Relaxed crystal structures

Li2US3 (C2/m), relaxed in HSE06:
{"group": "C2/m", "cell": {"a": 6.808, "b": 11.617, "c": 6.513, "beta": 110.52}, "sites": [["Li", "2a", 0, 0, 0], ["Li", "2d", 0, 0.5, 0.5], ["Li", "4g", 0, 0.3342, 0], ["U", "4h", 0, 0.1668, 0.5], ["S", "4i", 0.2432, 0, 0.7541], ["S", "8j", 0.2468, 0.1704, 0.2532]]}
